Relaxed crystal structures

HfO(NO3)2 (Immm), relaxed in r2SCAN+rVV10:
{"group": "Immm", "cell": {"a": 3.942, "b": 5.06, "c": 13.441}, "sites": [["Hf", "2a", 0, 0, 0], ["N", "4j", 0.5, 0, 0.3375], ["O", "2b", 0, 0.5, 0.5], ["O", "4j", 0.5, 0, 0.2481], ["O", "8l", 0, 0.2869, 0.1133]]}

HfO(NO3)2 (P21), relaxed in r2SCAN+rVV10:
{"group": "P2_1", "cell": {"a": 8.617, "b": 3.957, "c": 8.043, "beta": 97.57}, "sites": [["Hf", "2a", 0.1436, 0, 0.0653], ["O", "2a", 0.9008, 0.001, 0.9741], ["O", "2a", 0.0409, 0.0978, 0.2876], ["O", "2a", 0.8468, 0.4553, 0.206], ["N", "2a", 0.9118, 0.2428, 0.3137], ["O", "2a", 0.8572, 0.1839, 0.4394], ["O", "2a", 0.3285, 0.8284, 0.2639], ["O", "2a", 0.3912, 0.1302, 0.06], ["N", "2a", 0.4411, -0.0321, 0.197], ["O", "2a", 0.5749, -0.0505, 0.2539]]}

HfO(NO3)2 (R-3), relaxed in r2SCAN+rVV10:
{"group": "R-3", "cell": {"a": 11.819, "c": 20.421}, "sites": [["Hf", "18f", 0.1601, 0.9606, 0.061], ["O", "18f", 0.1648, 0.1353, 0.0447], ["O", "18f", 0.3653, 0.061, 0.0465], ["O", "18f", 0.3924, 0.1919, 0.9644], ["N", "18f", 0.4414, 0.1449, 0.0034], ["O", "18f", 0.554, 0.1761, 0.0011], ["O", "18f", 0.1733, 0.0476, 0.1586], ["O", "18f", 0.1983, 0.8804, 0.1517], ["N", "18f", 0.2072, 0.9722, 0.1888], ["O", "18f", 0.2451, 0.9895, 0.2438]]}

HfO(NO3)2 (C2/c), relaxed in r2SCAN+rVV10:
{"group": "C2/c", "cell": {"a": 16.277, "b": 5.239, "c": 5.786, "beta": 74.08}, "sites": [["Hf", "4e", 0, 0.2433, 0.25], ["O", "4a", 0, 0, 0], ["O", "8f", 0.078, 0.5119, 0.4439], ["O", "8f", 0.1436, 0.1817, 0.063], ["N", "8f", 0.1479, 0.6583, 0.3986], ["O", "8f", 0.205, 0.6349, 0.2213]]}

HfO(NO3)2 (P-1), relaxed in r2SCAN+rVV10:
{"group": "P-1", "cell": {"a": 8.574, "b": 4, "c": 7.725, "alpha": 81.43, "beta": 91.8, "gamma": 89.85}, "sites": [["Hf", "2i", 0.1374, 0.7402, 0.0675], ["O", "2i", 0.9035, 0.7528, 0.9527], ["O", "2i", -0.0029, 0.7292, 0.296], ["O", "2i", 0.821, 0.1309, 0.2096], ["N", "2i", 0.8834, 0.9145, 0.3312], ["O", "2i", 0.8355, 0.8851, 0.4764], ["O", "2i", 0.3038, 0.6531, 0.2934], ["O", "2i", 0.3897, 0.74, 0.0326], ["N", "2i", 0.4262, 0.6795, 0.1988], ["O", "2i", 0.5562, 0.6525, 0.2565]]}

HfO(NO3)2 (P21/m), relaxed in r2SCAN+rVV10:
{"group": "P2_1/m", "cell": {"a": 7.763, "b": 4, "c": 8.708, "beta": 107.41}, "sites": [["Hf", "2e", 0.158, 0.25, 0.4779], ["N", "2e", 0.1386, 0.25, 0.1705], ["N", "2e", 0.4265, 0.25, 0.7491], ["O", "2e", 0.1375, 0.25, 0.0342], ["O", "2e", 0.2597, 0.25, 0.7453], ["O", "2e", 0.2877, 0.25, 0.291], ["O", "2e", 0.4442, 0.25, 0.6041], ["O", "2e", 0.5506, 0.25, 0.8681], ["O", "2e", 0.8965, 0.25, 0.5146], ["O", "2e", 0.9977, 0.25, 0.219]]}

HfO(NO3)2 (Pnma), relaxed in r2SCAN+rVV10:
{"group": "Pnma", "cell": {"a": 7.78, "b": 4.001, "c": 16.056}, "sites": [["Hf", "4c", 0.1652, 0.25, 0.9885], ["O", "4c", 0.8919, 0.25, 0.0075], ["O", "4c", 0.2946, 0.25, 0.7591], ["N", "4c", 0.2496, 0.25, 0.8295], ["O", "4c", 0.3576, 0.25, 0.8921], ["O", "4c", 0.0926, 0.25, 0.8545], ["N", "4c", 0.3444, 0.25, 0.1283], ["O", "4c", 0.43, 0.25, 0.1894], ["O", "4c", 0.1793, 0.25, 0.1272], ["O", "4c", 0.4092, 0.25, 0.053]]}

HfO(NO3)2 (I-4), relaxed in r2SCAN+rVV10:
{"group": "I-4", "cell": {"a": 12.496, "c": 7.147}, "sites": [["Hf", "8g", 0.0876, 0.1041, 0.1389], ["O", "8g", 0.0601, 0.0823, 0.8609], ["O", "8g", 0.2344, 0.0922, 0.3008], ["O", "8g", 0.2226, 0.2125, 0.0854], ["N", "8g", 0.283, 0.168, 0.2115], ["O", "8g", 0.3728, 0.1936, 0.2398], ["O", "8g", 0.0325, 0.2099, 0.3587], ["O", "8g", -0.0036, 0.2557, 0.0749], ["N", "8g", -0.0177, 0.2765, 0.2504], ["O", "8g", -0.0696, 0.3491, 0.3069]]}

HfO(NO3)2 (P21), relaxed in r2SCAN+rVV10:
{"group": "P2_1", "cell": {"a": 8.957, "b": 6.249, "c": 8.772, "beta": 75.65}, "sites": [["Hf", "2a", 0.9475, -0.0047, -0.005], ["Hf", "2a", 0.2992, 0, 0.799], ["O", "2a", 0.1241, 0.2083, 0.8923], ["O", "2a", 0.1281, 0.7844, 0.8972], ["O", "2a", 0.0881, 0.0002, 0.174], ["O", "2a", 0.3321, 0.004, 0.0335], ["N", "2a", 0.2316, 0.0032, 0.1689], ["O", "2a", 0.2755, 0.0054, 0.2869], ["O", "2a", 0.9216, -0.0293, 0.7618], ["O", "2a", 0.1651, -0.0284, 0.6222], ["N", "2a", 0.0252, -0.0796, 0.6341], ["O", "2a", 0.9867, -0.169, 0.53], ["O", "2a", 0.5813, 0.178, 0.2281], ["O", "2a", 0.6943, 0.9962, 0.0199], ["N", "2a", 0.6237, 0.0041, 0.1644], ["O", "2a", 0.5948, -0.1612, 0.2431], ["O", "2a", 0.5659, 0.0178, 0.7531], ["O", "2a", 0.4531, 1.0099, 0.5637], ["N", "2a", 0.583, 0.0235, 0.6045], ["O", "2a", 0.7043, 0.0406, 0.5105]]}

HfO(NO3)2 (P21/m), no spin, relaxed in r2SCAN+rVV10:
{"group": "P2_1/m", "cell": {"a": 9.666, "b": 6.7, "c": 8.815, "beta": 81.15}, "sites": [["Hf", "2e", 0.9437, 0.25, 0.0341], ["Hf", "2e", 0.2455, 0.25, 0.8464], ["O", "4f", 0.1125, 0.4502, 0.9293], ["O", "2e", 0.0748, 0.25, 0.2086], ["O", "2e", 0.2925, 0.25, 0.0815], ["N", "2e", 0.2089, 0.25, 0.2093], ["O", "2e", 0.2526, 0.25, 0.3286], ["O", "2e", 0.906, 0.25, 0.8003], ["O", "2e", 0.1189, 0.25, 0.6619], ["N", "2e", -0.0141, 0.25, 0.6677], ["O", "2e", 0.9345, 0.25, 0.553], ["O", "2e", 0.7919, 0.25, 0.2605], ["O", "2e", 0.7066, 0.25, 0.0485], ["N", "2e", 0.6809, 0.25, 0.1964], ["O", "2e", 0.5643, 0.25, 0.2673], ["O", "2e", 0.473, 0.25, 0.8384], ["O", "2e", 0.3879, 0.25, 0.6265], ["N", "2e", 0.5014, 0.25, 0.689], ["O", "2e", 0.616, 0.25, 0.6196]]}

HfO(NO3)2 (Pbcn), relaxed in r2SCAN+rVV10:
{"group": "Pbcn", "cell": {"a": 8.846, "b": 9.118, "c": 5.833}, "sites": [["Hf", "4c", 0, 0.1367, 0.25], ["O", "4a", 0, 0, 0], ["O", "8d", 0.1905, 0.2529, 0.067], ["O", "8d", 0.2646, 0.0545, 0.225], ["N", "8d", 0.2954, 0.1597, 0.0993], ["O", "8d", 0.4204, 0.1767, 1.0076]]}

HfO(NO3)2 (C2/c), relaxed in r2SCAN+rVV10:
{"group": "C2/c", "cell": {"a": 10.187, "b": 9.842, "c": 5.914, "beta": 114.52}, "sites": [["Hf", "4e", 0, 0.1225, 0.25], ["O", "4a", 0, 0, 0], ["O", "8f", 0.1879, 0.2303, 0.1903], ["O", "8f", 0.2435, 0.0648, 0.4472], ["N", "8f", 0.2848, 0.1649, 0.3616], ["O", "8f", 0.4129, 0.2021, 0.4503]]}

HfO(NO3)2 (R-3), relaxed in r2SCAN+rVV10:
{"group": "R-3", "cell": {"a": 11.969, "c": 18.792}, "sites": [["Hf", "18f", 0.1486, 0.952, 0.0676], ["O", "18f", 0.1745, 0.1296, 0.0465], ["O", "18f", 0.2607, 0.0319, 0.1695], ["O", "18f", 0.0572, 0.9006, 0.1713], ["N", "18f", 0.1599, 0.9777, 0.2084], ["O", "18f", 0.1564, 0.9951, 0.2701], ["O", "18f", 0.2255, 0.8242, 0.0788], ["O", "18f", 0.3545, 1.0186, 0.0433], ["N", "18f", 0.3449, 0.9137, 0.0677], ["O", "18f", 0.4341, 0.8993, 0.0801]]}

HfO(NO3)2 (P-1), relaxed in r2SCAN+rVV10:
{"group": "P-1", "cell": {"a": 6.646, "b": 7.761, "c": 10.006, "alpha": 106.54, "beta": 103.44, "gamma": 98.69}, "sites": [["Hf", "2i", 0.1235, 0.1863, 0.134], ["Hf", "2i", 0.2082, 0.6804, 0.0997], ["N", "2i", 0.1561, 0.7873, 0.3634], ["N", "2i", 0.2236, 0.3003, 0.4242], ["N", "2i", 0.3079, 0.0487, 0.8539], ["N", "2i", 0.4407, 0.5673, 0.8423], ["O", "2i", 0.0015, 0.7459, 0.2455], ["O", "2i", 0.087, 0.4118, 0.0702], ["O", "2i", 0.1332, 0.9129, 0.0562], ["O", "2i", 0.1377, 0.3907, 0.3456], ["O", "2i", 0.1408, 0.8427, 0.483], ["O", "2i", 0.1594, 0.9077, 0.7891], ["O", "2i", 0.2551, 0.1481, 0.3474], ["O", "2i", 0.2691, 0.3519, 0.5536], ["O", "2i", 0.2956, 0.6243, 0.8887], ["O", "2i", 0.3005, 0.1711, 0.9641], ["O", "2i", 0.3319, 0.7627, 0.3354], ["O", "2i", 0.465, 0.0686, 0.8082], ["O", "2i", 0.4697, 0.347, 0.2241], ["O", "2i", 0.4877, 0.4254, 0.8606]]}
